Relaxed structures from a DFT study of N at the coincidence interface of Cu(111) with β-Si3N4(0001)

They can include metastable forms and reference structures, such as a clean host or a free molecule. Learned potentials proposed many of the starting structures, and made any amorphous part.

A slab (Cu60N33Si24), relaxed in r2SCAN with the first 23 atoms held:
117
Lattice="7.5849 0 0 -3.7924 6.5687 0 0 0 37.65" pbc="T T F"
N 2.398 0.211 15.464
N 6.218 1.977 15.464
Si 0.215 2.674 15.516
N 0.006 4.386 15.549
N 2.779 4.402 15.464
Si -1.581 5.061 15.516
Si 1.384 5.423 15.516
Si 2.376 1.151 16.909
Si 5.415 1.488 16.909
N 1.024 2.183 16.947
N 3.798 2.197 16.91
Si 3.604 3.951 16.909
N -2.411 4.607 16.947
N 1.406 6.37 16.947
Cu 0.073 2.856 18.585
Cu -1.353 5.094 18.585
Cu 1.298 5.21 18.585
Cu 3.698 0.677 18.944
Cu 5.165 2.87 18.944
Cu 2.532 3.043 18.944
Cu 1.276 0.68 18.962
Cu 6.373 0.77 18.962
Cu 3.747 5.14 18.962
N 1.316 1.185 5.855
N 0.144 4.217 6.435
N 2.093 0.506 6.543
Si -1.602 4.088 6.668
N 2.856 4.419 6.73
N 6.236 2.279 6.838
Si 0.36 2.483 6.787
Si 1.446 5.151 6.948
N 3.802 2.21 8.122
Si 3.609 3.956 8.143
N 1.327 6.377 8.148
Si 2.424 1.209 8.246
Si 5.383 1.55 8.153
N -2.338 4.557 8.19
N 1.046 2.2 8.319
N 0.032 4.389 9.611
N 2.835 4.458 9.643
Si -1.556 5.068 9.637
N 2.41 0.217 9.656
N 6.204 1.932 9.657
Si 0.187 2.668 9.708
Si 1.407 5.433 9.67
Si 2.413 1.169 11.123
Si 5.373 1.518 11.116
N 1.006 2.177 11.142
N 3.79 2.21 11.089
Si 3.615 3.932 11.102
N -2.38 4.616 11.102
N 1.398 6.366 11.118
N 2.396 0.223 12.567
N 6.204 1.967 12.568
Si 0.202 2.669 12.597
N 0.012 4.384 12.572
N 2.806 4.418 12.557
Si -1.572 5.069 12.577
Si 1.393 5.418 12.582
Si 2.41 1.168 14.026
Si 5.38 1.509 14.026
N 1.011 2.183 14.037
N 3.796 2.2 14.031
Si 3.605 3.918 14.02
N -2.398 4.617 14.026
N 1.408 6.357 14.03
Cu 0.005 4.387 20.652
Cu -1.214 2.215 20.941
Cu 1.267 2.209 20.926
Cu -2.511 4.383 20.926
Cu 2.495 4.415 20.941
Cu -1.266 6.527 20.94
Cu 1.259 6.567 20.927
Cu 0.005 0.008 20.981
Cu 3.798 2.197 20.958
Cu 0.003 1.477 23.006
Cu 2.523 1.46 22.987
Cu 5.068 1.47 22.988
Cu -1.25 3.669 22.959
Cu 1.246 3.669 22.956
Cu 3.784 3.669 22.988
Cu -2.526 5.843 23.006
Cu -0.001 5.831 22.959
Cu 2.521 5.849 23.005
Cu 3.793 0.736 25.037
Cu -0.001 2.936 25.049
Cu 2.517 2.93 25.035
Cu 5.055 2.937 25.036
Cu 1.255 5.12 25.049
Cu 1.256 0.741 25.061
Cu 6.32 0.737 25.062
Cu -1.264 5.116 25.051
Cu 3.791 5.125 25.061
Cu 2.521 0.011 27.102
Cu 5.049 0.01 27.11
Cu 7.576 0.012 27.141
Cu -1.27 2.204 27.1
Cu 1.254 2.205 27.111
Cu 3.784 2.202 27.096
Cu -2.533 4.394 27.112
Cu -0.008 4.391 27.124
Cu 2.519 4.393 27.1
Cu 2.499 1.464 29.136
Cu 5.062 1.465 29.136
Cu 3.779 3.684 29.136
Cu -0.014 1.511 29.184
Cu -1.261 3.673 29.185
Cu 1.236 3.675 29.188
Cu -2.51 5.838 29.184
Cu -0.013 5.835 29.186
Cu 2.485 5.833 29.186
Cu 1.25 0.744 31.133
Cu 6.31 0.741 31.135
Cu 3.781 0.785 31.122
Cu 2.555 2.911 31.123
Cu 5.007 2.911 31.122
Cu 3.784 5.125 31.134
